Relaxed structures: Pm-3m KMgF3(100) on Cmce Bi2TeO6(010)

2 cells of KMgF3(100) on 1 of Bi2TeO6(010), with [01-1] along [100]; the film is strained by −3.8% and −4.0% in the plane and +2.8% along its normal. The learned potential PET-MAD placed the film on the substrate, for up to three pairs of terminations. DFT then relaxed up to 6 Å on each side of the interface, with the rest of the substrate held and the rest of the film rigid, and the same atoms of each slab alone.

The interface (12 Bi, 30 F, 10 K, 10 Mg, 36 O and 6 Te atoms), relaxed in r2SCAN+rVV10:
104
Lattice="5.362 0 0 0 5.3732 0 0 0 60.48" pbc="T T F"
O 1.271 0.973 7.794
O 3.954 1.718 7.791
Bi 2.907 0.309 8.842
Bi 0.225 2.377 8.851
O 5.21 0.562 10.116
O 2.529 2.119 10.118
O 4.227 3.772 11.434
O 1.545 4.286 11.433
Te 5.325 0.004 11.925
Te 2.643 2.679 11.925
O 3.744 1.099 12.391
O 1.063 1.587 12.388
O 2.681 3.08 13.762
O 0 4.98 13.762
Bi 0 2.739 14.776
Bi 2.681 5.321 14.776
O 1.341 4.03 16.044
O 4.021 4.03 16.044
O 1.341 1.343 16.082
O 4.021 1.343 16.082
Bi 0 0.052 17.349
Bi 2.681 2.635 17.349
O 2.681 0.393 18.364
O 0 2.293 18.364
O 1.341 4.03 19.744
O 4.021 4.03 19.744
Te 2.681 0 20.185
Te 0 2.687 20.185
O 1.341 1.343 20.627
O 4.021 1.343 20.627
O 0 3.08 22.007
O 2.681 4.98 22.007
Bi 2.681 2.739 23.021
Bi 0 5.321 23.021
O 1.341 1.343 24.327
O 4.021 1.343 24.327
O 1.341 4.03 24.289
O 4.021 4.03 24.289
Bi 2.681 0.052 25.595
Bi 0 2.635 25.595
O 0 0.393 26.609
O 2.681 2.293 26.609
O 4.262 3.817 27.925
O 1.579 4.242 27.925
Te 2.708 2.71 28.433
Te 0.027 5.349 28.433
O 3.852 1.124 28.951
O 1.17 1.562 28.951
O 2.857 3.342 30.195
O 0.176 4.715 30.197
Bi 4.903 2.905 31.518
Bi 2.218 5.149 31.552
O 1.364 3.476 32.403
O 4.049 4.562 32.402
F 2.596 1.108 33.819
F 5.282 1.531 33.831
Mg 1.477 2.708 34.317
Mg 4.164 5.311 34.321
F 2.894 3.909 34.708
F 0.213 4.107 34.714
F 4.171 0.192 36.368
F 1.495 2.447 36.366
K 4.215 2.714 36.454
K 1.534 5.299 36.458
Mg 1.513 2.644 38.425
F 0.181 4.013 38.385
F 2.863 3.996 38.386
Mg 4.194 5.365 38.425
F 0.167 1.324 38.496
F 2.848 1.312 38.498
F 1.513 2.66 40.469
K 4.194 2.66 40.469
K 1.513 5.347 40.469
F 4.194 5.347 40.469
F 0.173 1.317 42.499
F 2.854 1.317 42.499
Mg 1.513 2.66 42.499
F 0.173 4.004 42.499
F 2.854 4.004 42.499
Mg 4.194 5.347 42.499
F 1.513 2.66 44.528
K 4.194 2.66 44.528
K 1.513 5.347 44.528
F 4.194 5.347 44.528
F 0.173 1.317 46.557
F 2.854 1.317 46.557
Mg 1.513 2.66 46.557
F 0.173 4.004 46.557
F 2.854 4.004 46.557
Mg 4.194 5.347 46.557
F 1.512 2.661 48.591
K 4.19 2.657 48.591
K 1.509 5.343 48.591
F 4.192 5.347 48.591
F 0.172 1.317 50.623
F 2.852 1.317 50.626
Mg 1.512 2.661 50.632
F 0.171 4.003 50.626
F 2.853 4.004 50.623
Mg 4.194 5.348 50.632
K 4.195 2.663 52.63
K 1.514 5.349 52.63
F 1.512 2.662 52.663
F 4.194 5.349 52.663

The strained slab of Pm-3m KMgF3(100) alone (30 F, 10 K and 10 Mg atoms), relaxed in r2SCAN+rVV10:
50
Lattice="5.362 0 0 0 5.3732 0 0 0 32" pbc="T T F"
F 0.178 1.306 6.827
F 2.859 1.304 6.824
F 0.178 3.99 6.824
F 2.859 3.993 6.827
Mg 1.52 2.649 6.953
Mg 4.201 5.335 6.953
F 1.519 2.648 8.928
K 4.202 2.649 8.876
K 1.521 5.335 8.876
F 4.2 5.335 8.928
F 0.18 1.304 10.944
F 2.86 1.303 10.943
F 0.179 3.99 10.943
F 2.861 3.991 10.944
Mg 1.521 2.648 10.954
Mg 4.202 5.334 10.954
F 1.52 2.647 12.982
K 4.201 2.647 12.982
K 1.52 5.334 12.982
F 4.201 5.334 12.982
F 0.18 1.304 15.012
F 2.861 1.304 15.012
Mg 1.52 2.647 15.012
F 0.18 3.991 15.012
F 2.861 3.991 15.012
Mg 4.201 5.334 15.012
F 1.52 2.647 17.041
K 4.201 2.647 17.041
K 1.52 5.334 17.041
F 4.201 5.334 17.041
F 0.18 1.304 19.07
F 2.861 1.304 19.07
Mg 1.52 2.647 19.07
F 0.18 3.991 19.07
F 2.861 3.991 19.07
Mg 4.201 5.334 19.07
F 1.519 2.648 21.104
K 4.197 2.644 21.104
K 1.516 5.33 21.104
F 4.2 5.334 21.104
F 0.179 1.304 23.136
F 2.859 1.304 23.139
Mg 1.52 2.648 23.145
F 0.178 3.99 23.139
F 2.86 3.991 23.136
Mg 4.201 5.335 23.145
K 4.202 2.65 25.143
K 1.521 5.336 25.143
F 1.52 2.649 25.176
F 4.201 5.336 25.176

The interface (12 Bi, 30 F, 10 K, 10 Mg, 36 O and 6 Te atoms), relaxed in r2SCAN+rVV10:
104
Lattice="5.362 0 0 0 5.3732 0 0 0 60.48" pbc="T T F"
O 1.271 0.973 7.709
O 3.954 1.718 7.707
Bi 2.907 0.309 8.758
Bi 0.225 2.377 8.766
O 5.21 0.562 10.031
O 2.529 2.119 10.034
O 4.227 3.772 11.35
O 1.545 4.286 11.349
Te 5.325 0.004 11.84
Te 2.643 2.679 11.841
O 3.744 1.099 12.307
O 1.063 1.587 12.304
O 2.681 3.08 13.678
O 0 4.98 13.678
Bi 0 2.739 14.692
Bi 2.681 5.321 14.692
O 1.341 1.343 15.998
O 4.021 1.343 15.998
O 1.341 4.03 15.959
O 4.021 4.03 15.959
Bi 0 0.052 17.265
Bi 2.681 2.635 17.265
O 2.681 0.393 18.279
O 0 2.293 18.279
O 1.341 4.03 19.66
O 4.021 4.03 19.66
Te 2.681 0 20.101
Te 0 2.687 20.101
O 1.341 1.343 20.543
O 4.021 1.343 20.543
O 0 3.08 21.923
O 2.681 4.98 21.923
Bi 2.681 2.739 22.937
Bi 0 5.321 22.937
O 1.341 1.343 24.243
O 4.021 1.343 24.243
O 1.341 4.03 24.205
O 4.021 4.03 24.205
Bi 2.681 0.052 25.511
Bi 0 2.635 25.511
O 0 0.393 26.525
O 2.681 2.293 26.525
O 4.306 3.786 27.911
O 1.592 4.253 27.9
Te 2.72 2.693 28.352
Te 0.034 5.369 28.352
O 3.829 1.091 28.826
O 1.146 1.586 28.811
O 2.819 3.222 30.143
O 0.145 4.845 30.171
Bi 5.152 2.871 31.126
Bi 2.458 5.016 31.747
O 1.269 3.541 32.419
O 4.014 3.938 32.455
F 2.482 5.363 34.142
K 2.563 2.525 34.444
F 5.204 2.239 34.486
K 5.23 5.029 34.464
Mg 5.216 2.405 36.429
F 1.21 3.772 36.41
F 3.874 3.789 36.41
F 1.2 1.069 36.537
F 3.857 1.078 36.528
Mg 2.532 5.126 36.508
K 2.534 2.422 38.509
F 5.214 2.453 38.494
F 2.535 5.083 38.515
K 5.216 5.115 38.51
F 1.195 1.082 40.54
F 3.876 1.082 40.54
Mg 5.217 2.426 40.54
F 1.195 3.769 40.54
F 3.876 3.769 40.54
Mg 2.536 5.112 40.54
K 2.536 2.426 42.57
F 5.217 2.426 42.57
F 2.536 5.112 42.57
K 5.217 5.112 42.57
F 1.195 1.082 44.599
F 3.876 1.082 44.599
Mg 5.217 2.426 44.599
F 1.195 3.769 44.599
F 3.876 3.769 44.599
Mg 2.536 5.112 44.599
K 2.536 2.426 46.628
F 5.217 2.426 46.628
F 2.536 5.112 46.628
K 5.217 5.112 46.628
F 1.195 1.08 48.668
F 3.876 1.084 48.666
Mg 5.22 2.426 48.657
F 1.195 3.771 48.666
F 3.876 3.767 48.668
Mg 2.539 5.113 48.657
K 2.536 2.426 50.733
F 5.217 2.427 50.683
F 2.536 5.114 50.683
K 5.217 5.113 50.733
Mg 5.216 2.426 52.658
Mg 2.535 5.113 52.658
F 1.193 1.081 52.788
F 3.873 1.084 52.784
F 1.192 3.771 52.784
F 3.874 3.767 52.788

The strained slab of Pm-3m KMgF3(100) alone (30 F, 10 K and 10 Mg atoms), relaxed in r2SCAN+rVV10:
50
Lattice="5.362 0 0 0 5.3732 0 0 0 32" pbc="T T F"
F 5.232 2.435 6.828
F 2.551 5.122 6.828
K 2.552 2.436 6.863
K 5.233 5.122 6.863
Mg 5.232 2.435 8.848
Mg 2.551 5.122 8.848
F 1.211 1.091 8.865
F 3.892 1.092 8.865
F 1.211 3.778 8.865
F 3.892 3.778 8.865
K 2.552 2.435 10.897
F 5.233 2.435 10.893
F 2.552 5.122 10.893
K 5.233 5.122 10.897
F 1.211 1.091 12.93
F 3.892 1.091 12.93
Mg 5.233 2.435 12.93
F 1.211 3.778 12.93
F 3.892 3.778 12.93
Mg 2.552 5.121 12.93
K 2.552 2.435 14.959
F 5.233 2.435 14.959
F 2.552 5.121 14.959
K 5.233 5.121 14.959
F 1.211 1.091 16.988
F 3.892 1.091 16.988
Mg 5.233 2.435 16.988
F 1.211 3.778 16.988
F 3.892 3.778 16.988
Mg 2.552 5.121 16.988
K 2.552 2.435 19.018
F 5.233 2.435 19.018
F 2.552 5.121 19.018
K 5.233 5.121 19.018
Mg 5.236 2.435 21.046
Mg 2.555 5.122 21.046
F 1.211 1.089 21.057
F 3.892 1.093 21.055
F 1.211 3.78 21.055
F 3.892 3.776 21.057
K 2.552 2.435 23.123
F 5.233 2.436 23.072
F 2.552 5.122 23.072
K 5.233 5.122 23.123
Mg 5.232 2.435 25.048
Mg 2.551 5.122 25.048
F 1.209 1.089 25.178
F 3.889 1.093 25.173
F 1.208 3.78 25.173
F 3.89 3.776 25.178
